Relaxed surfaces of KYTe2 (R-3m)

Miller indices refer to the conventional cell with roughly a = 4.4 Å, c = 24.6 Å. A slab's termination, or an adsorbate's site, needn't be the most stable one. Unless it was free, the lattice is the bulk crystal's, which may come from another functional.

A (10-14) slab (5 K, 10 Te and 5 Y atoms), relaxed in r2SCAN:
20
Lattice="4.4921 0 0 0 9.6791 0 0 0 29.0497" pbc="T T F"
Te 0 6.159 7.696
K 2.246 3.402 7.791
Te 0 0.626 8.105
Y 2.246 8.139 8.231
Y 0 0.71 11.225
K 0 5.488 11.184
Te 2.246 8.21 11.197
Te 2.246 2.822 11.389
Te 0 0.62 14.343
Y 2.246 2.755 14.525
K 2.246 7.594 14.525
Te 0 4.889 14.707
Te 2.246 2.687 17.661
Y 0 4.799 17.825
K 0 0.021 17.865
Te 2.246 6.979 17.852
Y 2.246 7.05 20.819
Te 0 4.883 20.944
K 2.246 2.108 21.259
Te 0 9.03 21.353

A (10-17) slab (12 K, 24 Te and 12 Y atoms), relaxed in r2SCAN:
48
Lattice="8.9843 0 0 -2.2461 12.2139 0 0 0 31.1772" pbc="T T F"
K 6.737 11.77 7.813
Te 0.018 9.491 8.687
Te 4.474 9.49 8.688
Te 0 5.408 9.393
Te 4.493 5.432 9.407
Y 2.243 7.476 9.394
Y 6.742 7.488 9.415
K 2.284 2.952 10.372
K 6.701 2.951 10.373
Te 0 0.373 11.196
Te 4.492 0.357 11.231
Y 0.018 10.486 11.632
Y 4.474 10.485 11.629
Te 2.244 8.371 12.22
Te 6.74 8.39 12.236
K -0.003 5.756 12.971
K 4.496 5.766 12.982
Te 2.247 3.241 13.888
Te 6.738 3.24 13.887
Y -0.002 1.134 14.27
Y 4.494 1.12 14.257
Te -0.009 11.238 14.66
Te 4.501 11.236 14.659
K 2.243 8.675 15.582
K 6.741 8.672 15.595
Te 0.009 6.109 16.517
Te 4.483 6.112 16.518
Y 2.248 4 16.907
Y 6.736 4.014 16.921
Te -0.001 1.893 17.289
Te 4.493 1.894 17.291
K 0.003 11.592 18.206
K 4.488 11.581 18.195
Te 2.244 8.958 18.941
Te 6.74 8.976 18.957
Y -0.018 6.862 19.545
Y 4.51 6.863 19.548
Te 6.738 4.777 19.946
Te 2.246 4.761 19.981
K -0.038 2.182 20.806
K 4.529 2.182 20.805
Y 2.243 9.86 21.762
Y 6.741 9.872 21.783
Te 0 11.94 21.784
Te 4.491 11.916 21.771
Te -0.018 7.857 22.49
Te 4.51 7.858 22.49
K 2.248 5.578 23.364

A (0001) slab (4 K, 8 Te and 4 Y atoms), relaxed in r2SCAN:
16
Lattice="4.4921 0 0 0 7.7806 0 0 0 31.9038" pbc="T T F"
K 0 0.002 8.199
Te 0 2.637 10.136
Te 2.246 6.441 10.156
Y 2.246 1.324 11.844
Y 0 5.161 11.888
Te 0 0 13.562
Te 2.246 3.89 13.595
K 2.246 6.506 15.939
K 0 2.571 15.965
Te 2.246 1.297 18.342
Te 0 5.188 18.309
Y 2.246 3.916 20.016
Y 0 7.753 20.06
Te 0 2.636 21.748
Te 2.246 6.44 21.768
K 2.246 1.294 23.704

A (10-11) slab (8 K, 16 Te and 8 Y atoms), relaxed in r2SCAN:
32
Lattice="8.5736 0 0 2.3537 8.6705 0 0 0 30.9289" pbc="T T F"
K 2.641 8.615 7.74
Te 3.224 1.442 8.572
Te 4.348 5.811 8.597
Y 5.229 3.256 9.895
Y 6.426 7.545 9.911
Te 6.671 0.529 10.612
Te 7.787 4.856 10.674
K 1.155 2.065 11.442
K 2.293 6.31 11.457
Te 4.155 3.514 12.651
Te 5.331 7.876 12.651
Y 5.496 0.833 13.545
Y 6.654 5.179 13.544
Te 7.876 2.518 14.545
Te 9.064 6.848 14.532
K 2.355 4.011 15.468
K 3.529 8.356 15.461
Te 4.228 1.178 16.384
Te 5.394 5.519 16.397
Y 6.608 2.863 17.384
Y 7.803 7.188 17.385
Te 7.949 0.182 18.278
Te 9.127 4.491 18.277
K 2.375 1.631 19.487
K 3.591 6.056 19.472
Te 5.433 3.168 20.317
Te 6.67 7.511 20.255
Y 6.875 0.441 21.034
Y 8.031 4.822 21.018
Te 10.11 6.556 22.332
Te 8.88 2.254 22.357
K 3.243 3.751 23.189
